Relaxed surfaces of Y2Zr2N3 (C2/m)

Miller indices refer to the conventional cell with roughly a = 11.5 Å, b = 3.4 Å, c = 5.8 Å, beta = 104.9°. A slab's termination, or an adsorbate's site, needn't be the most stable one. Unless it was free, the lattice is the bulk crystal's, which may come from another functional.

A (31-1) slab (12 N, 8 Y and 8 Zr atoms), relaxed in RPBE:
28
Lattice="6.7427 0 0 2.8297 6.6768 0 0 0 23.0649" pbc="T T F"
N 0.029 0.011 7.839
Zr 1.321 1.823 7.795
N 6.543 3.324 7.823
Y 4.841 1.608 7.89
N 2.967 3.346 7.865
Y 4.71 5.046 7.892
Zr 8.208 4.916 8.078
Zr 6.404 3.367 10.146
N 4.979 1.625 10.247
Y 0.168 0.026 10.33
Y 3.113 3.214 10.331
N 4.767 4.963 10.284
N 8.06 4.954 10.264
Zr 6.422 6.514 10.45
Zr 4.663 5.021 12.615
Y 5.142 1.644 12.734
Y 8.088 4.832 12.735
N 3.276 3.233 12.818
N 3.025 6.581 12.801
N 6.318 6.571 12.781
Zr 1.851 1.49 12.919
Zr 2.877 6.619 14.987
N 1.712 1.533 15.241
N 5.288 1.511 15.2
Y 3.415 3.25 15.175
N 8.226 4.847 15.226
Y 6.375 6.488 15.172
Zr 6.934 3.034 15.27

A (31-1) slab with H added as an adsorbate (1 H, 12 N, 8 Y and 8 Zr atoms), relaxed in RPBE with the first 14 atoms held:
29
Lattice="6.7427 0 0 2.8297 6.6768 0 0 0 23.0649" pbc="T T F"
Zr 1.321 1.823 6.545
N 0.029 0.011 6.589
Y 4.841 1.608 6.64
N 2.967 3.346 6.615
N 6.543 3.324 6.573
Y 4.71 5.046 6.642
Zr 8.208 4.916 6.828
Zr 6.404 3.367 8.896
N 4.979 1.625 8.997
N 4.767 4.963 9.034
N 8.06 4.954 9.014
Y 0.168 0.026 9.08
Y 3.113 3.214 9.081
Zr 6.422 6.514 9.2
Zr 4.664 5.015 11.346
Y 5.145 1.642 11.484
Y 8.087 4.819 11.494
N 3.022 6.59 11.541
N 6.319 6.557 11.547
N 3.278 3.226 11.578
Zr 1.875 1.482 11.685
Zr 2.859 6.631 13.719
N 5.294 1.497 13.933
N 1.728 1.502 13.978
Y 3.488 3.248 13.964
N 8.284 4.85 13.991
Y 6.356 6.402 13.951
Zr 6.928 3.059 14.052
H 5.468 4.319 15.019

A (31-1) slab with H added as an adsorbate (1 H, 12 N, 8 Y and 8 Zr atoms), relaxed in RPBE with the first 14 atoms held:
29
Lattice="6.7427 0 0 2.8297 6.6768 0 0 0 23.0649" pbc="T T F"
Zr 1.321 1.823 6.545
N 0.029 0.011 6.589
Y 4.841 1.608 6.64
N 2.967 3.346 6.615
N 6.543 3.324 6.573
Y 4.71 5.046 6.642
Zr 8.208 4.916 6.828
Zr 6.404 3.367 8.896
N 4.979 1.625 8.997
N 4.767 4.963 9.034
N 8.06 4.954 9.014
Y 0.168 0.026 9.08
Y 3.113 3.214 9.081
Zr 6.422 6.514 9.2
Zr 4.662 5.013 11.315
Y 5.157 1.64 11.503
Y 8.078 4.824 11.492
N 6.323 6.557 11.547
N 3.277 3.227 11.566
N 3.034 6.564 11.564
Zr 1.864 1.481 11.679
Zr 2.89 6.576 13.774
Y 3.444 3.285 13.933
Y 6.354 6.477 13.932
N 1.742 1.529 13.973
N 5.297 1.504 13.982
Zr 6.978 2.99 14.045
N 8.218 4.819 13.992
H 4.377 5.317 14.698

A (31-1) slab with OH added as an adsorbate (1 H, 12 N, 1 O, 8 Y and 8 Zr atoms), relaxed in RPBE with the first 14 atoms held:
30
Lattice="6.7427 0 0 2.8297 6.6768 0 0 0 23.0649" pbc="T T F"
Zr 1.321 1.823 6.545
N 0.029 0.011 6.589
Y 4.841 1.608 6.64
N 2.967 3.346 6.615
N 6.543 3.324 6.573
Y 4.71 5.046 6.642
Zr 8.208 4.916 6.828
Zr 6.404 3.367 8.896
N 4.979 1.625 8.997
N 4.767 4.963 9.034
N 8.06 4.954 9.014
Y 0.168 0.026 9.08
Y 3.113 3.214 9.081
Zr 6.422 6.514 9.2
Zr 4.64 5.025 11.327
Y 5.165 1.636 11.509
Y 8.072 4.82 11.494
N 6.332 6.564 11.544
N 3.274 3.219 11.565
N 3.022 6.569 11.559
Zr 1.874 1.485 11.68
Zr 2.921 6.557 13.779
Y 6.349 6.453 13.943
N 1.758 1.541 13.974
N 5.32 1.476 13.976
Y 3.463 3.319 13.951
N 8.21 4.816 13.979
Zr 6.988 2.976 14.054
O 4.434 5.252 15.149
H 4.293 5.378 16.106

A (31-1) slab with OH added as an adsorbate (1 H, 12 N, 1 O, 8 Y and 8 Zr atoms), relaxed in RPBE with the first 14 atoms held:
30
Lattice="6.7427 0 0 2.8297 6.6768 0 0 0 23.0649" pbc="T T F"
Zr 1.321 1.823 6.545
N 0.029 0.011 6.589
Y 4.841 1.608 6.64
N 2.967 3.346 6.615
N 6.543 3.324 6.573
Y 4.71 5.046 6.642
Zr 8.208 4.916 6.828
Zr 6.404 3.367 8.896
N 4.979 1.625 8.997
N 4.767 4.963 9.034
N 8.06 4.954 9.014
Y 0.168 0.026 9.08
Y 3.113 3.214 9.081
Zr 6.422 6.514 9.2
Zr 4.65 5.027 11.35
Y 5.154 1.647 11.488
Y 8.077 4.815 11.499
N 3.014 6.585 11.543
N 6.324 6.569 11.545
N 3.276 3.226 11.582
Zr 1.884 1.485 11.683
Zr 2.867 6.638 13.72
N 5.294 1.49 13.925
N 1.717 1.524 13.993
Y 3.492 3.27 13.977
N 8.286 4.847 13.99
Y 6.347 6.397 13.96
Zr 6.934 3.059 14.084
O 5.353 4.42 15.259
H 5.439 4.338 16.226

A (31-1) slab (9 N, 6 Y and 6 Zr atoms), relaxed in RPBE:
21
Lattice="6.7427 0 0 2.8297 6.6768 0 0 0 20.5963" pbc="T T F"
N 0.019 0.019 7.82
Zr 1.313 1.839 7.758
N 6.538 3.335 7.805
Y 4.852 1.615 7.896
N 2.959 3.354 7.864
Y 4.71 5.034 7.896
Zr 8.193 4.921 8.097
Zr 6.401 3.375 10.193
Y 0.175 0.052 10.282
N 4.999 1.619 10.298
Y 3.081 3.186 10.315
N 8.078 4.948 10.309
N 4.75 4.967 10.288
Zr 6.427 6.54 10.403
Zr 4.636 4.994 12.499
Y 5.147 1.623 12.7
Y 8.118 4.881 12.701
N 3.127 6.561 12.732
Zr 1.943 1.399 12.838
N 3.237 3.219 12.777
N 6.29 6.58 12.791

A (31-1) slab with H added as an adsorbate (1 H, 9 N, 6 Y and 6 Zr atoms), relaxed in RPBE with the first 13 atoms held:
22
Lattice="6.7427 0 0 2.8297 6.6768 0 0 0 20.5963" pbc="T T F"
Zr 1.313 1.839 6.508
N 0.019 0.019 6.57
Y 4.852 1.615 6.646
N 6.538 3.335 6.555
N 2.959 3.354 6.614
Y 4.71 5.034 6.646
Zr 8.193 4.921 6.847
Zr 6.401 3.375 8.943
Y 0.175 0.052 9.032
N 4.999 1.619 9.048
N 4.75 4.967 9.038
Y 3.081 3.186 9.065
N 8.078 4.948 9.059
Zr 6.427 6.545 9.148
H 6.239 3.57 11.098
Zr 4.63 4.995 11.247
Y 5.146 1.611 11.443
Y 8.135 4.9 11.445
N 3.23 3.21 11.541
N 3.113 6.585 11.51
Zr 1.963 1.38 11.6
N 6.296 6.566 11.554

A (31-1) slab with H added as an adsorbate (1 H, 9 N, 6 Y and 6 Zr atoms), relaxed in RPBE with the first 13 atoms held:
22
Lattice="6.7427 0 0 2.8297 6.6768 0 0 0 20.5963" pbc="T T F"
Zr 1.313 1.839 6.508
N 0.019 0.019 6.57
Y 4.852 1.615 6.646
N 6.538 3.335 6.555
N 2.959 3.354 6.614
Y 4.71 5.034 6.646
Zr 8.193 4.921 6.847
Zr 6.401 3.375 8.943
Y 0.175 0.052 9.032
N 4.999 1.619 9.048
N 4.75 4.967 9.038
Y 3.081 3.186 9.065
N 8.078 4.948 9.059
Zr 6.446 6.539 9.167
Zr 4.626 5.019 11.239
Y 5.218 1.629 11.494
N 3.288 3.229 11.535
Y 8.104 4.804 11.478
N 3.129 6.548 11.462
N 6.299 6.558 11.535
Zr 1.932 1.435 11.614
H 7.193 2.696 12.567

A (31-1) slab with H added as an adsorbate (1 H, 9 N, 6 Y and 6 Zr atoms), relaxed in RPBE with the first 13 atoms held:
22
Lattice="6.7427 0 0 2.8297 6.6768 0 0 0 20.5963" pbc="T T F"
Zr 1.313 1.839 6.508
N 0.019 0.019 6.57
Y 4.852 1.615 6.646
N 6.538 3.335 6.555
N 2.959 3.354 6.614
Y 4.71 5.034 6.646
Zr 8.193 4.921 6.847
Zr 6.401 3.375 8.943
Y 0.175 0.052 9.032
N 4.999 1.619 9.048
N 4.75 4.967 9.038
Y 3.081 3.186 9.065
N 8.078 4.948 9.059
Zr 6.432 6.54 9.161
Zr 4.649 4.959 11.288
Y 5.165 1.667 11.459
N 3.215 3.207 11.537
Y 8.095 4.884 11.459
N 3.126 6.571 11.508
N 6.306 6.597 11.516
Zr 1.969 1.369 11.598
H 6.121 3.703 12.248

A (31-1) slab with OH added as an adsorbate (1 H, 9 N, 1 O, 6 Y and 6 Zr atoms), relaxed in RPBE with the first 13 atoms held:
23
Lattice="6.7427 0 0 2.8297 6.6768 0 0 0 20.5963" pbc="T T F"
Zr 1.313 1.839 6.508
N 0.019 0.019 6.57
Y 4.852 1.615 6.646
N 6.538 3.335 6.555
N 2.959 3.354 6.614
Y 4.71 5.034 6.646
Zr 8.193 4.921 6.847
Zr 6.401 3.375 8.943
Y 0.175 0.052 9.032
N 4.999 1.619 9.048
N 4.75 4.967 9.038
Y 3.081 3.186 9.065
N 8.078 4.948 9.059
Zr 6.437 6.541 9.16
Zr 4.683 4.938 11.289
Y 5.183 1.704 11.483
N 3.21 3.206 11.52
Y 8.089 4.862 11.477
N 3.148 6.542 11.501
N 6.326 6.613 11.511
Zr 1.974 1.355 11.602
O 6.166 3.659 12.682
H 6.012 3.81 13.634

A (31-1) slab with OH added as an adsorbate (1 H, 9 N, 1 O, 6 Y and 6 Zr atoms), relaxed in RPBE with the first 13 atoms held:
23
Lattice="6.7427 0 0 2.8297 6.6768 0 0 0 20.5963" pbc="T T F"
Zr 1.313 1.839 6.508
N 0.019 0.019 6.57
Y 4.852 1.615 6.646
N 6.538 3.335 6.555
N 2.959 3.354 6.614
Y 4.71 5.034 6.646
Zr 8.193 4.921 6.847
Zr 6.401 3.375 8.943
Y 0.175 0.052 9.032
N 4.999 1.619 9.048
N 4.75 4.967 9.038
Y 3.081 3.186 9.065
N 8.078 4.948 9.059
Zr 6.452 6.539 9.164
Zr 4.635 5.02 11.233
Y 5.226 1.652 11.505
N 3.293 3.225 11.532
Y 8.096 4.794 11.486
N 3.132 6.536 11.454
N 6.293 6.574 11.549
Zr 1.938 1.433 11.642
O 7.077 2.79 12.796
H 7.152 2.712 13.765

A (31-1) slab (12 N, 8 Y and 8 Zr atoms), relaxed in r2SCAN:
28
Lattice="6.6846 0 0 2.8095 6.624 0 0 0 22.9859" pbc="T T F"
N 0.02 0.011 7.848
Zr 1.312 1.806 7.777
N 6.481 3.301 7.827
Y 4.787 1.6 7.87
N 2.941 3.323 7.868
Y 4.675 5.013 7.875
Zr 8.136 4.886 8.061
Zr 6.348 3.339 10.122
N 4.933 1.612 10.216
N 4.722 4.924 10.247
N 7.994 4.915 10.229
Y 0.173 0.034 10.303
Y 3.077 3.181 10.301
Zr 6.36 6.47 10.416
Zr 4.633 4.97 12.57
Y 5.107 1.635 12.685
Y 8.01 4.782 12.683
N 6.271 6.516 12.739
N 3.25 3.204 12.77
N 2.999 6.525 12.757
Zr 1.835 1.477 12.864
Zr 2.857 6.554 14.925
N 5.243 1.492 15.118
Y 3.396 3.216 15.116
N 8.164 4.805 15.138
Y 6.318 6.427 15.111
N 1.703 1.515 15.159
Zr 6.872 3.01 15.209

A (31-1) slab with H added as an adsorbate (1 H, 12 N, 8 Y and 8 Zr atoms), relaxed in r2SCAN with the first 14 atoms held:
29
Lattice="6.6846 0 0 2.8095 6.624 0 0 0 22.9859" pbc="T T F"
Zr 1.312 1.806 6.527
N 0.02 0.011 6.598
Y 4.787 1.6 6.62
N 2.941 3.323 6.618
N 6.481 3.301 6.577
Y 4.675 5.013 6.625
Zr 8.136 4.886 6.811
Zr 6.348 3.339 8.872
N 4.933 1.612 8.966
N 4.722 4.924 8.997
N 7.994 4.915 8.979
Y 0.173 0.034 9.053
Y 3.077 3.181 9.051
Zr 6.36 6.47 9.166
Zr 4.626 4.972 11.306
Y 5.108 1.638 11.436
Y 8.005 4.771 11.446
N 3.248 3.198 11.53
N 2.992 6.535 11.498
N 6.269 6.506 11.503
Zr 1.855 1.474 11.629
Zr 2.837 6.569 13.656
N 1.708 1.489 13.903
N 5.243 1.484 13.853
Y 3.464 3.225 13.906
N 8.21 4.81 13.909
Y 6.292 6.347 13.889
Zr 6.862 3.033 13.997
H 5.421 4.285 14.968

A (31-1) slab with H added as an adsorbate (1 H, 12 N, 8 Y and 8 Zr atoms), relaxed in r2SCAN with the first 14 atoms held:
29
Lattice="6.6846 0 0 2.8095 6.624 0 0 0 22.9859" pbc="T T F"
Zr 1.312 1.806 6.527
N 0.02 0.011 6.598
Y 4.787 1.6 6.62
N 2.941 3.323 6.618
N 6.481 3.301 6.577
Y 4.675 5.013 6.625
Zr 8.136 4.886 6.811
Zr 6.348 3.339 8.872
N 4.933 1.612 8.966
N 4.722 4.924 8.997
N 7.994 4.915 8.979
Y 0.173 0.034 9.053
Y 3.077 3.181 9.051
Zr 6.36 6.47 9.166
Zr 4.625 4.968 11.277
Y 7.997 4.773 11.441
Y 5.126 1.63 11.457
N 3.25 3.196 11.521
N 3.007 6.508 11.516
N 6.277 6.507 11.505
Zr 1.852 1.47 11.627
Zr 2.88 6.503 13.717
N 1.74 1.506 13.888
N 5.261 1.477 13.899
Y 3.434 3.256 13.879
N 8.159 4.775 13.904
Y 6.295 6.41 13.874
Zr 6.921 2.961 13.987
H 4.33 5.281 14.717

A (31-1) slab with OH added as an adsorbate (1 H, 12 N, 1 O, 8 Y and 8 Zr atoms), relaxed in r2SCAN with the first 14 atoms held:
30
Lattice="6.6846 0 0 2.8095 6.624 0 0 0 22.9859" pbc="T T F"
Zr 1.312 1.806 6.527
N 0.02 0.011 6.598
Y 4.787 1.6 6.62
N 2.941 3.323 6.618
N 6.481 3.301 6.577
Y 4.675 5.013 6.625
Zr 8.136 4.886 6.811
Zr 6.348 3.339 8.872
N 4.933 1.612 8.966
N 4.722 4.924 8.997
N 7.994 4.915 8.979
Y 0.173 0.034 9.053
Y 3.077 3.181 9.051
Zr 6.36 6.47 9.166
Zr 4.605 4.979 11.286
Y 7.992 4.769 11.444
Y 5.133 1.627 11.465
N 3.248 3.188 11.519
N 2.994 6.513 11.514
N 6.283 6.515 11.502
Zr 1.861 1.473 11.63
Zr 2.905 6.488 13.718
N 1.748 1.518 13.893
N 5.276 1.458 13.894
Y 3.454 3.29 13.895
N 8.151 4.776 13.897
Y 6.284 6.386 13.887
Zr 6.93 2.951 14.006
O 4.392 5.221 15.066
H 4.258 5.347 16.014

A (31-1) slab with OH added as an adsorbate (1 H, 12 N, 1 O, 8 Y and 8 Zr atoms), relaxed in r2SCAN with the first 14 atoms held:
30
Lattice="6.6846 0 0 2.8095 6.624 0 0 0 22.9859" pbc="T T F"
Zr 1.312 1.806 6.527
N 0.02 0.011 6.598
Y 4.787 1.6 6.62
N 2.941 3.323 6.618
N 6.481 3.301 6.577
Y 4.675 5.013 6.625
Zr 8.136 4.886 6.811
Zr 6.348 3.339 8.872
N 4.933 1.612 8.966
N 4.722 4.924 8.997
N 7.994 4.915 8.979
Y 0.173 0.034 9.053
Y 3.077 3.181 9.051
Zr 6.36 6.47 9.166
Zr 4.612 4.982 11.307
Y 5.119 1.639 11.441
Y 7.997 4.765 11.448
N 3.247 3.197 11.532
N 2.985 6.529 11.499
N 6.274 6.518 11.5
Zr 1.867 1.475 11.633
Zr 2.846 6.572 13.658
N 1.707 1.5 13.917
N 5.251 1.476 13.851
Y 3.483 3.247 13.916
N 8.22 4.805 13.912
Y 6.281 6.33 13.897
Zr 6.874 3.029 14.021
O 5.308 4.378 15.161
H 5.405 4.291 16.117

A (31-1) slab with N added as an adsorbate (10 N, 6 Y and 6 Zr atoms), relaxed in RPBE with the first 13 atoms held:
22
Lattice="6.7427 0 0 2.8297 6.6768 0 0 0 20.5963" pbc="T T F"
Zr 1.313 1.839 6.508
N 0.019 0.019 6.57
Y 4.852 1.615 6.646
N 6.538 3.335 6.555
N 2.959 3.354 6.614
Y 4.71 5.034 6.646
Zr 8.193 4.921 6.847
Zr 6.401 3.375 8.943
Y 0.175 0.052 9.032
N 4.999 1.619 9.048
N 4.75 4.967 9.038
Y 3.081 3.186 9.065
N 8.078 4.948 9.059
Zr 6.415 6.567 9.103
Zr 4.741 4.899 11.226
Y 5.14 1.628 11.439
N 6.355 3.486 11.405
Y 8.114 4.888 11.435
N 3.182 3.237 11.493
N 6.233 6.605 11.494
N 3.115 6.654 11.498
Zr 1.894 1.39 11.586

A (31-1) slab with N added as an adsorbate (13 N, 8 Y and 8 Zr atoms), relaxed in r2SCAN with the first 14 atoms held:
29
Lattice="6.6846 0 0 2.8095 6.624 0 0 0 22.9859" pbc="T T F"
Zr 1.312 1.806 6.527
N 0.02 0.011 6.598
Y 4.787 1.6 6.62
N 2.941 3.323 6.618
N 6.481 3.301 6.577
Y 4.675 5.013 6.625
Zr 8.136 4.886 6.811
Zr 6.348 3.339 8.872
N 4.933 1.612 8.966
N 4.722 4.924 8.997
N 7.994 4.915 8.979
Y 0.173 0.034 9.053
Y 3.077 3.181 9.051
Zr 6.36 6.47 9.166
Y 5.111 1.619 11.413
Y 8.008 4.781 11.405
Zr 4.635 4.967 11.406
N 3.227 3.195 11.531
N 3.012 6.503 11.53
N 6.258 6.531 11.51
Zr 1.825 1.506 11.566
N 4.602 5.023 13.727
Zr 2.95 6.477 13.656
N 1.632 1.529 13.865
N 5.233 1.551 13.865
Zr 6.794 3.02 13.933
Y 3.346 3.213 13.869
N 8.112 4.813 13.871
Y 6.327 6.446 13.857
